Relaxed point defects in Cu2GeSe3 (Cc)

Each is one defect in a periodic cell, named by the atoms that it adds and removes. Nearby atoms may have rearranged, and its site needn't be the most stable one. Unless it was free, the lattice is the bulk crystal's, which may come from another functional.

One Se vacancy (Cu16Ge8Se23, charge -2), relaxed in r2SCAN:
47
Lattice="-5.5889 5.9114 6.4852 -5.5889 -5.9114 6.4852 7.9788 5.9114 6.3941" pbc="T T T"
Cu -1.047 -1.048 3.303
Cu -0.923 2.909 3.312
Se -2.072 0.969 4.076
Se 1.287 2.899 4.141
Cu -1.811 -2.517 6.254
Cu -2.154 1.058 6.489
Cu -5.419 2.899 6.545
Cu 1.224 3.007 6.522
Ge -5.436 -1.046 6.616
Ge 4.719 4.84 6.571
Ge -2.325 5.325 6.696
Se -3.165 -0.968 7.338
Se 0.135 1.022 7.294
Se 3.516 2.932 7.292
Se -3.178 3.058 7.309
Se 0.073 4.921 7.312
Ge -3.161 6.962 9.448
Cu -3.237 2.984 9.695
Cu 3.509 2.971 9.674
Cu 0.085 4.977 9.708
Cu 0.169 8.805 9.73
Cu -3.277 -1.062 9.757
Ge 0.18 1.022 9.794
Ge 3.623 6.936 9.797
Ge -6.553 0.914 9.866
Se 2.492 0.952 10.427
Se -7.72 -1.082 10.52
Se -0.968 -1.061 10.536
Se -4.27 0.984 10.534
Se -7.774 2.885 10.519
Se -0.962 2.978 10.529
Se 2.39 4.893 10.515
Se 2.447 8.862 10.525
Se -4.342 4.922 10.596
Se -0.962 6.907 10.59
Cu 1.953 0.964 12.701
Cu -4.37 0.886 12.943
Cu -0.859 2.903 12.913
Ge -4.253 4.86 13.028
Cu -0.979 6.884 12.979
Se -1.971 4.859 13.748
Se 1.434 10.767 13.745
Se -2.064 0.997 13.761
Se -5.388 2.89 13.803
Se 1.395 2.919 13.783
Se 1.339 6.906 13.756
Cu -2.031 4.867 16.141

One Cu vacancy (Cu15Ge8Se24, charge -1), relaxed in r2SCAN:
47
Lattice="-5.5889 5.9114 6.4852 -5.5889 -5.9114 6.4852 7.9788 5.9114 6.3941" pbc="T T T"
Cu -1.119 -0.917 3.273
Se -2.077 1.141 3.994
Se 1.139 2.912 4.001
Cu -2.173 0.983 6.384
Cu 1.282 2.95 6.381
Cu -5.615 -4.869 6.535
Cu -5.494 2.958 6.519
Ge -5.487 -1.066 6.617
Ge -2.09 4.891 6.569
Ge 4.696 4.871 6.557
Se 6.974 4.913 7.238
Se -3.198 -0.975 7.286
Se 0.125 1.014 7.285
Se -3.23 2.935 7.313
Se 3.523 2.925 7.263
Se 0.191 4.893 7.273
Cu -3.323 -1.054 9.72
Cu -3.203 2.968 9.713
Cu 3.586 2.959 9.67
Cu 0.108 4.924 9.682
Cu 0.181 8.881 9.689
Ge 0.213 1.026 9.803
Ge 3.64 6.951 9.813
Ge -6.589 1.018 9.874
Ge -3.179 6.977 9.854
Se -1.003 -1.023 10.52
Se -4.292 0.993 10.516
Se 2.494 0.998 10.507
Se -0.946 2.967 10.544
Se 2.414 4.898 10.491
Se -0.895 6.913 10.515
Se 2.436 8.888 10.507
Se -7.696 -1.056 10.585
Se -7.73 2.994 10.576
Se -4.362 4.899 10.551
Cu -4.375 0.963 12.926
Cu -0.973 6.873 12.931
Cu -0.844 2.923 12.95
Cu -7.708 2.962 12.984
Ge -4.261 4.869 13.065
Se 1.326 6.925 13.745
Se -8.865 1.019 13.812
Se -2.081 1.008 13.767
Se -5.44 2.927 13.774
Se 1.362 2.987 13.846
Se -1.982 4.882 13.763
Cu -2.009 4.932 16.205

One Ge vacancy (Cu16Ge7Se24, charge -4), loosely relaxed in r2SCAN:
47
Lattice="-5.5889 5.9114 6.4852 -5.5889 -5.9114 6.4852 7.9788 5.9114 6.3941" pbc="T T T"
Cu -1.104 -0.99 3.231
Se -2.132 1.013 4.051
Se 1.182 2.993 4.072
Cu -5.642 -4.788 6.548
Cu -2.163 0.845 6.483
Cu 1.283 2.957 6.456
Cu -2.089 -2.842 6.59
Cu -5.568 2.838 6.589
Ge -2.139 4.88 6.592
Ge 4.743 4.857 6.573
Se -3.3 -1.001 7.308
Se 0.125 1.05 7.316
Se -3.242 2.858 7.286
Se 3.54 2.917 7.279
Se 0.17 4.909 7.282
Cu -6.658 -2.99 9.55
Cu -3.29 -0.994 9.641
Ge -6.615 1.085 9.707
Cu -3.203 2.952 9.693
Cu 3.539 3.073 9.683
Cu 0.204 4.933 9.696
Ge 0.225 1.043 9.821
Ge 3.532 6.822 9.784
Ge -3.195 6.985 9.828
Cu 0.184 8.877 9.762
Se -1.022 -1.011 10.545
Se -4.343 1.008 10.523
Se 2.514 1.018 10.482
Se -0.942 2.98 10.538
Se -4.363 4.896 10.549
Se -0.915 6.889 10.545
Se 2.457 8.851 10.534
Se -7.734 -1.023 10.554
Se -7.756 2.979 10.63
Se 2.412 4.949 10.62
Cu -4.377 0.956 12.92
Cu -0.779 2.869 13
Cu -0.886 6.881 13.008
Ge -4.254 4.867 13.106
Se 1.44 3.179 13.624
Se -2.076 0.993 13.719
Se -1.951 4.84 13.728
Se 1.45 10.83 13.703
Se -8.878 1.094 13.801
Se -5.403 2.903 13.831
Se 1.371 6.745 13.767
Cu -2.073 4.908 16.154

One Ge vacancy (Cu16Ge7Se24, charge -2), loosely relaxed in r2SCAN:
47
Lattice="-5.5889 5.9114 6.4852 -5.5889 -5.9114 6.4852 7.9788 5.9114 6.3941" pbc="T T T"
Cu -1.105 -0.989 3.234
Se 1.17 2.993 4.044
Se -2.129 1.015 4.059
Cu 1.286 2.964 6.434
Cu -2.109 -2.81 6.534
Cu -2.175 0.825 6.495
Cu -5.564 2.857 6.585
Ge -2.127 4.873 6.602
Ge 4.712 4.868 6.572
Se -3.307 -1.013 7.343
Se 0.117 1.042 7.29
Se -3.246 2.864 7.309
Se 3.526 2.915 7.282
Se 0.187 4.905 7.293
Cu -6.65 -2.999 9.521
Cu -3.283 -0.982 9.692
Ge -6.613 1.074 9.719
Cu -3.184 2.956 9.71
Cu 3.505 3.046 9.683
Cu 0.204 4.929 9.697
Cu 0.214 8.868 9.718
Ge 0.215 1.041 9.814
Ge 3.529 6.825 9.822
Ge -3.177 6.977 9.828
Se -1.009 -1.031 10.523
Se -4.335 1.013 10.542
Se 2.504 0.987 10.482
Se -4.372 4.891 10.544
Se -0.891 6.904 10.548
Se 2.461 8.868 10.542
Se -7.722 -1.029 10.569
Se -7.78 2.979 10.6
Se -0.925 2.999 10.57
Se 2.417 4.926 10.631
Cu -4.383 0.973 12.936
Cu 2.343 1.115 12.928
Cu -0.774 2.851 13.014
Cu -0.881 6.903 13.001
Ge -4.246 4.874 13.081
Se 1.463 3.173 13.598
Se -1.944 4.854 13.718
Se 1.416 10.83 13.705
Se -2.091 0.998 13.764
Se -8.886 1.079 13.807
Se -5.438 2.924 13.797
Se 1.373 6.765 13.781
Cu -2.041 4.9 16.132

One Ge vacancy (Cu16Ge7Se24, charge -3, atomic moments summing to 0.8 μB), loosely relaxed in r2SCAN:
47
Lattice="-5.5889 5.9114 6.4852 -5.5889 -5.9114 6.4852 7.9788 5.9114 6.3941" pbc="T T T"
Cu -1.104 -0.987 3.234
Se -2.132 1.018 4.054
Se 1.174 2.992 4.056
Cu 1.285 2.957 6.445
Cu -2.173 0.84 6.488
Cu -2.098 -2.841 6.559
Cu -5.566 2.849 6.591
Ge -2.128 4.879 6.594
Ge 4.723 4.862 6.57
Se -3.287 -1.014 7.329
Se 0.122 1.037 7.297
Se -3.244 2.869 7.296
Se 3.533 2.919 7.284
Se 0.18 4.905 7.29
Cu -6.655 -2.994 9.527
Cu -3.286 -0.987 9.67
Ge -6.615 1.08 9.714
Cu -3.19 2.954 9.701
Cu 3.516 3.059 9.689
Cu 0.207 4.933 9.699
Cu 0.204 8.871 9.74
Ge 0.217 1.044 9.816
Ge 3.53 6.828 9.803
Ge -3.185 6.981 9.833
Se -1.009 -1.021 10.531
Se -4.34 1.012 10.533
Se 2.502 1.001 10.481
Se -4.368 4.892 10.547
Se -0.902 6.897 10.546
Se 2.461 8.861 10.542
Se -7.728 -1.03 10.56
Se -7.769 2.979 10.611
Se -0.931 2.99 10.556
Se 2.418 4.944 10.631
Cu -4.384 0.964 12.929
Cu 2.336 1.119 12.936
Cu -0.775 2.857 13.007
Cu -0.889 6.892 13.006
Ge -4.246 4.868 13.089
Se 1.458 3.183 13.604
Se -2.083 0.994 13.741
Se -1.946 4.847 13.722
Se 1.426 10.83 13.703
Se -8.888 1.079 13.809
Se -5.422 2.917 13.812
Se 1.369 6.757 13.777
Cu -2.06 4.906 16.144

One interstitial Se atom (Cu16Ge8Se25, charge -2), loosely relaxed in r2SCAN:
49
Lattice="-5.5889 5.9114 6.4852 -5.5889 -5.9114 6.4852 7.9788 5.9114 6.3941" pbc="T T T"
Cu -1.053 -1.053 3.445
Se -2.037 1.043 4.02
Cu 1.594 3.74 6.025
Se 0.951 1.339 6.187
Cu -1.463 1.416 6.317
Cu -5.536 -4.953 6.617
Cu -5.498 2.869 6.553
Ge -2.214 4.994 6.631
Se -3.443 -0.981 6.792
Ge 4.884 4.816 6.904
Se -3.179 2.891 7.186
Se 3.486 2.986 7.397
Se 0.049 4.923 7.364
Se -6.397 4.839 7.531
Se -0.999 0.092 8.239
Cu -3.19 -0.558 9.128
Cu -3.162 2.855 9.56
Cu -6.566 -2.833 9.768
Cu 3.435 2.924 9.778
Cu -0.124 4.943 9.756
Cu 0.036 8.824 9.755
Ge -6.645 1.033 9.851
Ge 3.579 6.926 9.878
Ge 0.053 0.945 10.138
Se -4.23 -2.474 10.158
Se 2.198 4.877 10.403
Ge -3.473 7.025 10.448
Se -4.321 0.986 10.513
Se -4.335 4.655 10.515
Se -7.847 -0.982 10.607
Se 2.385 0.958 10.601
Se -7.842 2.933 10.632
Se 2.329 8.833 10.556
Se -1.054 2.969 10.693
Se -1.07 6.919 10.668
Se -0.923 -1.098 11.041
Cu -4.378 0.868 12.944
Ge 2.258 4.766 12.881
Ge -4.348 4.842 13.049
Cu -7.766 2.858 13.058
Cu -1.056 2.886 13.073
Cu -1.069 6.865 13.073
Se -5.469 2.815 13.81
Se 1.21 2.859 13.775
Se 1.239 6.879 13.754
Se -2.104 0.928 13.889
Se -2.079 4.852 13.862
Se -8.913 0.998 13.995
Cu -2.179 4.889 16.256

One interstitial Ge atom (Cu16Ge9Se24, charge +2), relaxed in r2SCAN:
49
Lattice="-5.5889 5.9114 6.4852 -5.5889 -5.9114 6.4852 7.9788 5.9114 6.3941" pbc="T T T"
Cu -1.069 -0.977 3.419
Se -2.045 1.057 4.085
Se 1.255 3.002 4.122
Ge -4.635 4.878 5.633
Cu -2.168 0.958 6.473
Cu 1.288 2.934 6.5
Ge 4.636 4.87 6.537
Cu -5.575 -4.878 6.554
Ge -5.436 -1.039 6.628
Cu -5.513 2.82 6.564
Ge -2.004 4.889 6.666
Se -3.176 -1.001 7.329
Se 0.113 1.018 7.305
Se 3.535 2.919 7.296
Se 0.262 4.908 7.329
Se -3.185 2.881 7.4
Se 6.895 4.892 7.366
Cu -6.528 -2.937 9.701
Cu -3.295 -0.978 9.719
Cu 3.609 3.05 9.664
Cu 0.127 4.96 9.711
Ge 0.135 1.061 9.782
Cu -3.22 2.986 9.775
Ge 3.675 6.881 9.776
Ge -6.523 1.072 9.883
Ge -3.161 6.973 9.941
Se 2.443 1.094 10.422
Se 2.355 8.781 10.441
Se -1 -1.003 10.538
Se -0.956 3.015 10.521
Se 2.414 4.91 10.531
Se -7.631 -1.008 10.557
Se -4.259 1.014 10.568
Se -7.744 2.971 10.617
Se -4.355 4.918 10.61
Se -0.88 6.922 10.561
Cu -0.924 2.925 12.894
Cu -0.995 6.895 12.942
Cu -4.35 0.978 12.96
Cu -7.689 2.963 13.014
Ge -4.284 4.869 13.099
Se 1.319 2.967 13.728
Se -1.99 4.891 13.724
Se -2.068 1.028 13.767
Se -5.438 2.919 13.79
Se 1.282 6.861 13.781
Se -8.789 1.067 13.94
Cu -5.532 2.987 16.144
Cu -2.105 4.908 16.084

Se in place of one Cu atom (Cu15Ge8Se25, charge +1), loosely relaxed in r2SCAN:
48
Lattice="-5.5889 5.9114 6.4852 -5.5889 -5.9114 6.4852 7.9788 5.9114 6.3941" pbc="T T T"
Cu -1.011 -0.991 3.358
Cu -0.945 2.986 3.403
Se -2.081 1.005 4.066
Se 1.318 2.966 4.086
Cu -2.247 0.972 6.446
Cu -5.498 2.95 6.528
Cu 1.24 2.901 6.47
Ge 4.626 4.867 6.536
Ge -5.448 -1 6.634
Ge -2.04 4.878 6.689
Se 0.025 1.005 7.238
Se -3.177 -1.038 7.302
Se -3.244 2.934 7.338
Se 3.506 2.927 7.272
Se 0.244 4.89 7.299
Cu 3.685 3.089 9.636
Cu -3.24 -0.988 9.698
Cu -3.187 2.953 9.723
Cu 0.128 4.939 9.691
Cu 0.205 8.872 9.691
Ge 0.174 1.039 9.751
Ge 3.621 6.949 9.79
Ge -6.533 1.031 9.89
Ge -3.075 6.934 9.891
Se 2.571 0.999 10.009
Se -0.948 -1.04 10.528
Se -4.253 0.992 10.543
Se -0.939 2.997 10.53
Se 2.423 4.906 10.517
Se 2.452 8.88 10.528
Se -7.73 -0.997 10.648
Se -7.694 2.981 10.633
Se -4.306 4.893 10.583
Se -0.818 6.917 10.578
Se 1.783 1 12.392
Cu -4.37 0.966 12.934
Cu -1.008 2.971 12.908
Cu -0.946 6.907 12.967
Cu -7.699 2.87 13.062
Ge -4.324 4.887 13.076
Se -2.034 4.929 13.712
Se -2.098 1.024 13.773
Se -5.434 2.915 13.797
Se 1.325 6.934 13.779
Se 1.324 10.744 13.81
Se -8.792 0.948 13.943
Se 1.173 3.123 13.898
Cu -1.983 4.807 16.1

Cu in place of one Se atom (Cu17Ge8Se23, charge +1), loosely relaxed in r2SCAN:
48
Lattice="-5.5889 5.9114 6.4852 -5.5889 -5.9114 6.4852 7.9788 5.9114 6.3941" pbc="T T T"
Cu -1.049 -1.033 3.29
Se -2.088 0.935 4.144
Cu -5.513 -5.064 6.452
Ge -5.527 -0.986 6.547
Cu -5.491 2.95 6.534
Cu -2.197 0.933 6.555
Ge -2.06 4.79 6.594
Ge 4.684 4.859 6.57
Cu 1.288 2.94 6.98
Se 3.573 2.855 7.231
Se 0.215 4.949 7.241
Se -3.232 -1.159 7.291
Se 0.108 0.969 7.3
Se 6.962 4.885 7.27
Se -3.246 2.894 7.381
Cu -4.452 -2.787 8.816
Cu -6.881 -2.991 9.646
Cu -3.12 -0.655 9.566
Cu 3.549 2.949 9.632
Cu 0.06 4.945 9.646
Cu 0.198 8.849 9.694
Ge 0.218 1.021 9.827
Cu -3.13 3.073 9.767
Ge 3.603 6.953 9.811
Ge -3.305 7.222 9.837
Ge -6.555 1.036 9.854
Se -0.973 6.935 10.442
Se -0.97 -1.051 10.536
Se 2.503 0.979 10.47
Se 2.392 4.903 10.452
Se 2.434 8.886 10.533
Se -7.742 -1.031 10.583
Se -4.285 1.096 10.558
Se -7.762 2.942 10.558
Se -0.897 2.987 10.592
Se -4.346 5.004 10.552
Cu -0.949 6.816 12.827
Cu -7.658 2.803 12.933
Cu -4.358 1.044 12.954
Cu -0.895 2.899 12.983
Ge -4.236 4.87 13.009
Se 1.463 2.856 13.73
Se 1.301 6.945 13.734
Se -8.822 0.878 13.768
Se -2.081 1.002 13.794
Se -5.446 2.974 13.787
Se -1.962 4.885 13.753
Cu -2.073 4.894 16.154

Cu in place of one Se atom (Cu17Ge8Se23, charge -1), relaxed in r2SCAN:
48
Lattice="-5.5889 5.9114 6.4852 -5.5889 -5.9114 6.4852 7.9788 5.9114 6.3941" pbc="T T T"
Cu -1.045 -1.084 3.317
Cu -0.916 2.875 3.251
Se -2.066 0.95 4.072
Se 1.23 3.021 4.236
Cu -2.115 1.011 6.474
Cu -5.43 2.88 6.52
Ge -2.289 5.119 6.53
Ge -5.451 -1.049 6.618
Cu 1.222 3.013 6.611
Ge 4.733 4.85 6.574
Se -3.182 -0.982 7.346
Se 0.15 1.008 7.328
Se 3.532 2.941 7.299
Se -3.184 2.982 7.293
Se 0.056 4.955 7.296
Ge -3.227 7.167 9.58
Cu -3.24 3.016 9.684
Cu 3.542 2.997 9.665
Cu 0.061 4.996 9.696
Cu 0.175 8.81 9.697
Cu -3.273 -1.01 9.764
Ge 0.208 1.024 9.825
Ge 3.623 6.935 9.799
Ge -6.559 0.929 9.86
Se 2.534 0.969 10.443
Se -7.717 -1.118 10.463
Se -0.954 -1.053 10.545
Se -4.276 1.029 10.532
Se -0.958 2.979 10.524
Se 2.369 4.902 10.51
Se -4.324 4.984 10.539
Se -1 6.94 10.549
Se 2.445 8.868 10.509
Se -7.783 2.874 10.597
Cu 2.218 0.916 12.774
Cu -4.354 0.908 12.939
Cu -0.867 2.9 12.909
Cu -7.561 3.155 12.903
Cu -0.991 6.889 12.947
Ge -4.244 4.879 13.004
Cu -8.938 1.16 13.729
Se 1.415 2.869 13.742
Se -1.966 4.863 13.733
Se 1.317 6.903 13.746
Se -2.058 0.995 13.764
Se -5.389 2.907 13.777
Se 1.454 10.747 13.765
Cu -2.044 4.881 16.123

Cu in place of one Se atom (Cu17Ge8Se23, charge -3), relaxed in r2SCAN:
48
Lattice="-5.5889 5.9114 6.4852 -5.5889 -5.9114 6.4852 7.9788 5.9114 6.3941" pbc="T T T"
Cu -0.925 2.888 3.289
Cu -1.02 -1.145 3.418
Se -2.108 0.93 3.978
Se 1.271 3.044 4.179
Cu -2.05 0.816 6.375
Ge 5.087 5.21 6.46
Ge -5.484 -0.996 6.593
Cu -5.264 2.866 6.617
Cu 1.449 3.033 6.573
Ge -2.202 5.018 6.587
Se -3.189 -1.144 7.213
Se 0.229 1.042 7.214
Se -2.987 2.781 7.302
Se 3.741 3.197 7.28
Se 0.145 4.912 7.273
Cu -3.825 6.458 7.412
Se -5.732 4.974 7.645
Ge -3.194 7.184 9.514
Cu -3.369 -0.95 9.594
Ge 0.137 1.012 9.687
Cu -3.227 3.003 9.702
Cu 3.573 3.049 9.655
Cu 0.036 4.984 9.676
Ge 3.56 6.995 9.74
Cu 0.191 8.881 9.686
Ge -6.622 0.989 9.852
Se -1.054 -0.987 10.355
Se 2.439 1.016 10.383
Se -7.717 -1.09 10.494
Se -4.337 1.032 10.509
Se -0.955 2.968 10.541
Se 2.352 4.946 10.488
Se -0.988 6.972 10.518
Se -4.289 4.977 10.642
Se 2.428 8.914 10.603
Se -7.802 2.87 10.744
Cu 1.889 0.926 12.664
Cu -4.531 1.02 12.931
Cu -1.037 7.033 12.943
Cu -0.897 2.901 12.961
Ge -4.208 4.849 13.052
Cu -7.96 2.498 13.209
Se 1.296 6.993 13.733
Se -2.227 1.076 13.793
Se 1.38 2.934 13.752
Se -5.538 2.985 13.779
Se -1.918 4.936 13.759
Cu -2.056 4.899 16.152

Cu in place of one Ge atom (Cu17Ge7Se24, charge -3), relaxed in r2SCAN:
48
Lattice="-5.5889 5.9114 6.4852 -5.5889 -5.9114 6.4852 7.9788 5.9114 6.3941" pbc="T T T"
Cu -1.102 -0.99 3.24
Se -2.139 0.988 4.085
Se 1.198 2.993 4.081
Cu -5.571 -4.865 6.522
Cu -2.143 0.92 6.504
Cu 1.271 2.957 6.469
Cu -5.435 -1.002 6.61
Cu -5.519 2.897 6.558
Ge -2.128 4.882 6.577
Ge 4.737 4.869 6.571
Se -3.189 -1 7.331
Se 0.147 1.03 7.331
Se -3.242 2.884 7.299
Se 3.532 2.935 7.267
Se 0.167 4.911 7.272
Cu -6.643 -3 9.665
Cu -3.278 -0.996 9.685
Ge -6.614 1.065 9.722
Cu -3.205 2.956 9.703
Cu 3.573 3.034 9.668
Cu 0.172 4.945 9.681
Cu 0.197 8.875 9.749
Ge 0.229 1.047 9.837
Ge 3.549 6.85 9.783
Ge -3.2 6.975 9.823
Se -7.749 -1.028 10.539
Se -4.338 1.003 10.508
Se 2.519 1.02 10.484
Se -0.944 2.994 10.529
Se -4.369 4.895 10.547
Se -0.914 6.899 10.522
Se 2.462 8.862 10.53
Se -0.989 -1.016 10.55
Se -7.748 2.973 10.618
Se 2.41 4.918 10.565
Cu -4.381 0.955 12.907
Cu -0.862 2.903 12.962
Cu -7.652 3.016 13.034
Cu -0.953 6.891 12.951
Ge -4.26 4.861 13.089
Se -2.086 0.994 13.717
Se 1.356 2.997 13.71
Se -1.964 4.874 13.724
Se 1.322 6.848 13.723
Se 1.433 10.828 13.714
Se -8.857 1.08 13.789
Se -5.396 2.904 13.826
Cu -2.081 4.918 16.143

Cu in place of one Ge atom (Cu17Ge7Se24, charge -1), relaxed in r2SCAN:
48
Lattice="-5.5889 5.9114 6.4852 -5.5889 -5.9114 6.4852 7.9788 5.9114 6.3941" pbc="T T T"
Cu -1.094 -0.996 3.229
Cu -1.055 2.911 3.197
Se 1.203 3.015 4.03
Se -2.121 0.978 4.088
Cu 1.285 2.973 6.419
Cu -5.574 -4.857 6.507
Cu -2.141 0.913 6.503
Cu -5.47 -1.038 6.584
Cu -5.521 2.901 6.554
Ge -2.12 4.878 6.612
Ge 4.721 4.876 6.568
Se -3.22 -0.991 7.304
Se 0.149 1.048 7.302
Se -3.244 2.877 7.319
Se 3.523 2.93 7.266
Se 0.191 4.904 7.284
Cu -3.265 -0.97 9.669
Cu -3.187 2.961 9.716
Cu 3.556 3.006 9.656
Cu 0.175 4.928 9.683
Cu 0.209 8.873 9.713
Ge 0.227 1.047 9.824
Ge -6.606 1.05 9.753
Ge 3.557 6.862 9.813
Ge -3.18 6.966 9.831
Se -0.987 -1.021 10.525
Se -4.32 1.004 10.522
Se 2.517 0.998 10.488
Se -0.889 6.905 10.525
Se 2.455 8.873 10.536
Se -7.747 -1.031 10.579
Se -7.76 2.975 10.598
Se -0.931 3.006 10.566
Se -4.372 4.89 10.552
Se 2.424 4.892 10.566
Cu -4.386 0.964 12.915
Cu -0.939 6.911 12.948
Cu -0.886 2.896 12.978
Cu -7.677 3.039 13.003
Ge -4.26 4.871 13.079
Se 1.343 2.983 13.719
Se -1.964 4.896 13.728
Se 1.421 10.827 13.71
Se -2.104 0.994 13.768
Se -8.866 1.076 13.811
Se -5.422 2.913 13.798
Se 1.329 6.851 13.754
Cu -2.064 4.907 16.137

Cu in place of one Ge atom (Cu17Ge7Se24, charge -2, atomic moments summing to 0.9 μB), relaxed in r2SCAN:
48
Lattice="-5.5889 5.9114 6.4852 -5.5889 -5.9114 6.4852 7.9788 5.9114 6.3941" pbc="T T T"
Cu -1.099 -0.994 3.234
Cu -1.058 2.912 3.19
Se 1.2 3.006 4.046
Se -2.128 0.982 4.088
Cu 1.282 2.968 6.432
Cu -5.574 -4.86 6.513
Cu -2.137 0.911 6.506
Cu -5.457 -1.025 6.588
Cu -5.518 2.898 6.557
Ge -2.123 4.877 6.599
Ge 4.729 4.873 6.57
Se -3.207 -1 7.313
Se 0.15 1.041 7.31
Se -3.241 2.879 7.312
Se 3.527 2.936 7.266
Se 0.181 4.904 7.278
Cu -3.269 -0.977 9.675
Ge -6.607 1.059 9.74
Cu -3.195 2.961 9.711
Cu 3.558 3.016 9.661
Cu 0.168 4.935 9.682
Cu 0.208 8.878 9.724
Ge 0.227 1.046 9.826
Ge 3.556 6.856 9.803
Ge -3.185 6.973 9.83
Se -0.987 -1.017 10.537
Se -4.328 1.005 10.519
Se 2.516 1.007 10.488
Se -0.897 6.908 10.523
Se 2.46 8.865 10.533
Se -7.747 -1.027 10.565
Se -7.758 2.972 10.607
Se -0.936 2.997 10.552
Se -4.372 4.893 10.55
Se 2.416 4.905 10.564
Cu -4.387 0.96 12.913
Cu -0.945 6.906 12.949
Cu -0.881 2.898 12.974
Cu -7.666 3.021 13.016
Ge -4.258 4.87 13.082
Se 1.346 2.99 13.715
Se -1.965 4.89 13.727
Se 1.326 6.85 13.743
Se 1.427 10.826 13.712
Se -2.097 0.992 13.752
Se -8.865 1.073 13.807
Se -5.409 2.914 13.806
Cu -2.071 4.911 16.141

Ge in place of one Se atom (Cu16Ge9Se23, charge -2), loosely relaxed in r2SCAN:
48
Lattice="-5.5889 5.9114 6.4852 -5.5889 -5.9114 6.4852 7.9788 5.9114 6.3941" pbc="T T T"
Cu -1.028 -0.964 3.21
Cu -0.972 2.971 3.264
Se -2.083 1 4.039
Se 1.268 2.947 4.093
Cu -2.173 0.963 6.443
Cu -5.576 -4.909 6.511
Cu 1.284 2.899 6.48
Ge -5.466 -1.047 6.636
Cu -5.465 2.936 6.554
Ge 4.701 4.801 6.573
Ge -2.143 5.02 6.689
Se 0.106 0.969 7.245
Se -3.183 -1.006 7.298
Se -3.189 2.926 7.297
Se 3.508 2.875 7.334
Se 0.194 4.858 7.273
Ge -3.155 6.981 9.603
Cu -3.284 -0.996 9.716
Cu -3.232 2.995 9.697
Cu 3.575 2.965 9.728
Cu 0.092 4.938 9.678
Cu 0.193 8.861 9.698
Ge 0.2 1.029 9.778
Ge 3.605 6.948 9.788
Ge -6.572 1.014 9.885
Se -0.979 -1.027 10.521
Se -4.289 1.01 10.54
Se 2.473 1.002 10.515
Se -7.704 3.011 10.54
Se -0.97 2.972 10.528
Se 2.4 4.899 10.517
Se -0.919 6.918 10.54
Se 2.447 8.887 10.53
Se -7.737 -1.026 10.588
Se -4.335 4.95 10.551
Cu -0.966 2.928 12.926
Cu -7.652 2.968 12.939
Cu -0.964 6.884 12.938
Cu -4.381 0.956 12.956
Ge -4.256 4.853 13.026
Ge -8.94 1.166 13.652
Se 1.297 2.951 13.738
Se 1.431 10.842 13.683
Se -2.08 0.976 13.771
Se -5.446 2.931 13.782
Se -1.995 4.906 13.771
Se 1.327 6.918 13.762
Cu -2.067 4.938 16.183

Ge in place of one Cu atom (Cu15Ge9Se24, charge +3), loosely relaxed in r2SCAN:
48
Lattice="-5.5889 5.9114 6.4852 -5.5889 -5.9114 6.4852 7.9788 5.9114 6.3941" pbc="T T T"
Ge -0.978 2.945 3.219
Cu -1.118 -1.043 3.258
Se -2.118 0.953 4.101
Se 1.308 3.012 4.078
Cu -5.535 -5.006 6.498
Cu -2.13 1.015 6.521
Cu -5.5 2.965 6.522
Cu 1.27 2.966 6.477
Ge 4.679 4.868 6.541
Ge -5.419 -0.932 6.593
Ge -2.062 4.841 6.703
Se -3.142 -1.004 7.263
Se 0.151 1.015 7.324
Se 3.519 2.924 7.254
Se 0.217 4.92 7.301
Se 6.951 4.894 7.254
Se -3.262 2.921 7.352
Cu 3.549 2.98 9.635
Cu -3.262 -0.938 9.656
Cu -3.187 2.977 9.747
Cu 0.103 4.943 9.701
Ge 3.5 6.983 9.732
Ge 0.21 1.049 9.827
Ge -6.506 1.108 9.781
Ge -3.165 6.829 9.805
Se -0.988 -1.006 10.525
Se -4.267 1.014 10.534
Se 2.497 1.02 10.506
Se 2.407 4.893 10.498
Se -0.909 6.938 10.507
Se 2.41 8.92 10.531
Se -7.79 -0.942 10.563
Se -7.79 2.928 10.598
Se -0.942 2.996 10.561
Se -4.402 4.866 10.585
Cu -4.389 0.986 12.926
Cu -0.947 2.948 12.946
Cu -1.003 6.89 12.895
Cu -7.67 2.926 12.986
Ge -4.275 4.866 13.1
Se -2.103 1.017 13.746
Se 1.348 2.887 13.662
Se 1.286 6.965 13.696
Se -8.846 1.005 13.811
Se -5.437 2.927 13.796
Se -1.997 4.922 13.753
Cu -2.109 4.932 16.146
Cu -5.416 2.984 16.18

Ge in place of one Cu atom (Cu15Ge9Se24, charge +1), loosely relaxed in r2SCAN:
48
Lattice="-5.5889 5.9114 6.4852 -5.5889 -5.9114 6.4852 7.9788 5.9114 6.3941" pbc="T T T"
Cu -1.038 -0.908 3.204
Se -2.09 1.05 4.055
Se 1.441 2.905 4.111
Cu -5.484 -5.043 6.454
Cu -2.157 1.008 6.479
Cu 1.319 2.914 6.519
Ge 4.709 4.854 6.533
Ge -5.444 -0.992 6.589
Cu -5.519 2.897 6.563
Ge -2.095 4.879 6.684
Se -3.172 -0.986 7.279
Se 0.128 0.995 7.284
Se -3.263 2.919 7.345
Se 3.565 2.92 7.302
Se 0.213 4.878 7.261
Ge -6.549 -2.658 9.718
Cu -3.276 -0.978 9.671
Cu -3.242 2.915 9.729
Cu 3.607 2.952 9.698
Cu 0.163 4.879 9.663
Ge 3.58 6.956 9.75
Cu 0.185 8.88 9.687
Ge 0.163 1.062 9.791
Ge -6.617 1.109 9.925
Ge -3.056 6.849 9.857
Se 2.442 1 10.44
Se -0.985 -1.015 10.507
Se -4.325 0.956 10.547
Se -0.989 2.992 10.523
Se -4.36 4.871 10.545
Se 2.452 4.884 10.495
Se -0.792 6.871 10.528
Se -7.712 3.101 10.588
Se 2.407 8.849 10.557
Se -8.19 -0.563 10.822
Cu -4.381 0.968 12.941
Cu -0.926 2.895 12.917
Cu -0.97 6.891 12.917
Cu -7.698 2.953 12.98
Ge -4.277 4.851 13.048
Se 1.394 2.855 13.544
Se -1.987 4.881 13.692
Se 1.402 10.793 13.699
Se -2.088 0.992 13.753
Se -5.441 2.917 13.787
Se 1.295 6.897 13.792
Se -8.826 1.022 13.891
Cu -2.363 4.859 16.013
